Relaxed structures: R-3m MgCN2(01-12) on P21/c TaON(100)

3 cells of MgCN2(01-12) on 2 of TaON(100), with [01-1-1] along [001]; the film is strained by +3.4% and +2.2% in the plane and −2.1% along its normal. The learned potential PET-MAD placed the film on the substrate, for up to three pairs of terminations. DFT then relaxed up to 6 Å on each side of the interface, with the rest of the substrate held and the rest of the film rigid, and the same atoms of each slab alone.

The interface (21 C, 21 Mg, 74 N, 32 O and 32 Ta atoms), relaxed in r2SCAN+rVV10:
180
Lattice="0 5.1739 0 -10.0627 0 0 0 0 50.4" pbc="T T F"
O -8.894 0.209 6.996
O -3.862 0.209 6.996
O -8.714 2.797 6.995
O -3.683 2.797 6.995
Ta -7.905 1.401 8.138
Ta -2.874 1.401 8.138
Ta -9.705 3.987 8.141
Ta -4.674 3.987 8.141
N -6.296 0.172 8.729
N -1.264 0.172 8.729
N -6.283 2.757 8.731
N -1.252 2.757 8.731
N -8.768 0.059 9.483
N -3.737 0.059 9.483
N -8.843 2.645 9.484
N -3.812 2.645 9.484
Ta -5.309 1.399 10.098
Ta -0.277 1.399 10.098
Ta -7.27 3.986 10.096
Ta -2.238 3.986 10.096
O -6.667 2.288 11.223
O -1.636 2.288 11.223
O -5.911 4.875 11.222
O -0.88 4.875 11.222
O -9.205 1.373 11.876
O -4.174 1.373 11.876
O -8.403 3.96 11.875
O -3.372 3.96 11.875
Ta -7.772 2.242 12.98
Ta -2.74 2.242 12.98
Ta -9.838 4.829 12.98
Ta -4.807 4.829 12.98
N -6.321 0.995 13.711
N -1.29 0.995 13.711
N -6.257 3.582 13.711
N -1.226 3.582 13.711
N -8.773 0.886 14.27
N -3.742 0.886 14.27
N -8.837 3.473 14.27
N -3.805 3.473 14.27
Ta -5.256 2.226 15.002
Ta -0.225 2.226 15.002
Ta -7.322 4.813 15.002
Ta -2.291 4.813 15.002
O -5.895 0.496 16.126
O -0.864 0.496 16.126
O -6.683 3.083 16.126
O -1.652 3.083 16.126
O -9.199 2.208 16.744
O -4.168 2.208 16.744
O -8.411 4.795 16.744
O -3.379 4.795 16.744
Ta -9.838 0.478 17.868
Ta -4.807 0.478 17.868
Ta -7.772 3.065 17.868
Ta -2.74 3.065 17.868
N -6.321 1.818 18.599
N -1.29 1.818 18.599
N -6.257 4.405 18.599
N -1.226 4.405 18.599
N -8.773 1.709 19.158
N -3.742 1.709 19.158
N -8.837 4.296 19.158
N -3.805 4.296 19.158
Ta -7.322 0.463 19.89
Ta -2.291 0.463 19.89
Ta -5.256 3.049 19.89
Ta -0.225 3.049 19.89
O -5.897 1.314 21.009
O -0.849 1.314 21.002
O -6.687 3.909 21.015
O -1.663 3.909 20.993
O -3.396 0.444 21.619
O -4.174 3.022 21.637
O -8.429 0.429 21.656
O -9.2 3.026 21.654
Ta -2.765 3.9 22.73
Ta -9.807 1.294 22.782
Ta -4.785 1.301 22.764
Ta -7.803 3.889 22.772
N -1.234 0.056 23.412
N -6.339 2.62 23.421
N -1.331 2.621 23.362
N -6.3 0.077 23.455
N -8.772 2.543 24.11
N -3.76 2.558 24.096
N -3.794 5.136 24.053
N -8.816 5.119 24.166
Ta -5.316 3.895 24.638
Ta -0.337 3.863 24.655
Ta -2.224 1.321 24.816
Ta -7.229 1.325 24.871
O -0.919 2.325 25.762
O -6.122 2.608 25.925
O -1.449 4.86 25.89
O -6.096 5.125 25.961
N -3.372 1.345 26.732
N -8.262 1.231 26.873
C -3.716 2.352 27.323
C -8.084 2.26 27.51
Mg -6.006 4.114 27.647
Mg -2.324 4.902 27.785
N -4.047 3.385 27.922
N -7.881 3.306 28.126
Mg -9.382 4.935 28.051
N -0.829 1.119 28.251
C -0.832 2.312 28.259
N -0.833 3.544 28.352
N -5.931 4.995 29.675
N -2.71 5.06 30.036
C -5.922 0.968 30.126
N -9.109 5.061 30.157
Mg -7.617 3.569 30.349
Mg -4.211 3.59 30.278
C -2.651 1.049 30.399
Mg -0.914 3.669 30.433
C -9.191 1.06 30.485
N -5.916 2.109 30.594
N -9.276 2.237 30.808
N -2.587 2.222 30.761
N -7.598 3.887 32.507
N -4.244 3.887 32.507
N -0.889 3.887 32.507
Mg -9.276 2.457 32.923
Mg -5.921 2.457 32.923
Mg -2.567 2.457 32.923
C -7.598 5.045 32.923
C -4.244 5.045 32.923
C -0.889 5.045 32.923
N -7.598 1.029 33.337
N -4.244 1.029 33.337
N -0.89 1.029 33.337
N -9.275 2.826 35.061
N -5.921 2.826 35.061
N -2.567 2.826 35.061
Mg -7.598 1.397 35.477
Mg -4.244 1.397 35.477
Mg -0.89 1.397 35.477
C -9.275 3.984 35.477
C -5.921 3.984 35.477
C -2.567 3.984 35.477
N -9.275 5.142 35.891
N -5.921 5.142 35.891
N -2.567 5.142 35.891
N -7.598 1.765 37.615
N -4.244 1.765 37.615
N -0.889 1.765 37.615
Mg -9.276 0.336 38.031
Mg -5.921 0.336 38.031
Mg -2.567 0.336 38.031
C -7.598 2.923 38.03
C -4.244 2.923 38.03
C -0.889 2.923 38.03
N -7.598 4.081 38.445
N -4.244 4.081 38.445
N -0.89 4.081 38.445
N -9.276 0.614 40.207
N -5.921 0.614 40.207
N -2.567 0.614 40.207
C -9.277 1.786 40.557
C -5.923 1.786 40.557
C -2.569 1.786 40.557
Mg -7.601 4.373 40.612
Mg -4.247 4.373 40.612
Mg -0.892 4.373 40.612
N -9.278 2.957 40.902
N -5.923 2.957 40.902
N -2.569 2.957 40.902
N -7.599 4.548 42.851
N -4.245 4.548 42.851
N -0.891 4.548 42.851
Mg -9.279 3.101 43.038
Mg -5.924 3.101 43.038
Mg -2.57 3.101 43.038
C -7.599 0.58 43.146
C -4.245 0.58 43.146
C -0.891 0.58 43.146
N -7.602 1.767 43.392
N -4.247 1.767 43.392
N -0.893 1.767 43.392

The strained slab of R-3m MgCN2(01-12) alone (21 C, 21 Mg and 42 N atoms), relaxed in r2SCAN+rVV10:
84
Lattice="0 5.1739 0 -10.0627 0 0 0 0 30.24" pbc="T T F"
N -7.603 1.059 7.201
N -4.249 1.059 7.201
N -0.895 1.059 7.201
C -7.603 2.249 7.452
C -4.249 2.249 7.452
C -0.895 2.249 7.452
Mg -9.28 4.9 7.579
Mg -5.926 4.9 7.579
Mg -2.572 4.9 7.579
N -7.603 3.458 7.738
N -4.249 3.458 7.738
N -0.894 3.458 7.738
N -9.28 5.04 9.7
N -5.926 5.04 9.7
N -2.571 5.04 9.7
C -9.28 1.042 10.04
C -5.925 1.042 10.04
C -2.571 1.042 10.04
Mg -7.603 3.626 9.993
Mg -4.248 3.626 9.993
Mg -0.894 3.626 9.993
N -9.279 2.219 10.379
N -5.925 2.219 10.379
N -2.571 2.219 10.379
N -7.601 3.909 12.152
N -4.247 3.909 12.152
N -0.893 3.909 12.152
Mg -9.279 2.48 12.568
Mg -5.925 2.48 12.568
Mg -2.571 2.48 12.568
C -7.601 5.067 12.568
C -4.247 5.067 12.568
C -0.893 5.067 12.568
N -7.602 1.051 12.982
N -4.247 1.051 12.982
N -0.893 1.051 12.982
N -9.278 2.848 14.706
N -5.924 2.848 14.706
N -2.57 2.848 14.706
Mg -7.602 1.419 15.122
Mg -4.248 1.419 15.122
Mg -0.893 1.419 15.122
C -9.278 4.006 15.122
C -5.924 4.006 15.122
C -2.57 4.006 15.122
N -9.279 5.164 15.536
N -5.925 5.164 15.536
N -2.57 5.164 15.536
N -7.601 1.788 17.26
N -4.247 1.788 17.26
N -0.893 1.788 17.26
Mg -9.279 0.358 17.676
Mg -5.925 0.358 17.676
Mg -2.571 0.358 17.676
C -7.601 2.946 17.675
C -4.247 2.946 17.675
C -0.893 2.946 17.675
N -7.602 4.104 18.09
N -4.247 4.104 18.09
N -0.893 4.104 18.09
N -9.279 0.636 19.852
N -5.925 0.636 19.852
N -2.571 0.636 19.852
C -9.28 1.809 20.202
C -5.926 1.809 20.202
C -2.572 1.809 20.202
Mg -7.604 4.396 20.257
Mg -4.25 4.396 20.257
Mg -0.896 4.396 20.257
N -9.281 2.98 20.547
N -5.927 2.98 20.547
N -2.573 2.98 20.547
N -7.603 4.57 22.496
N -4.249 4.57 22.496
N -0.894 4.57 22.496
Mg -9.282 3.124 22.683
Mg -5.928 3.124 22.683
Mg -2.574 3.124 22.683
C -7.603 0.602 22.791
C -4.249 0.602 22.791
C -0.894 0.602 22.791
N -7.605 1.79 23.038
N -4.251 1.79 23.038
N -0.897 1.79 23.038
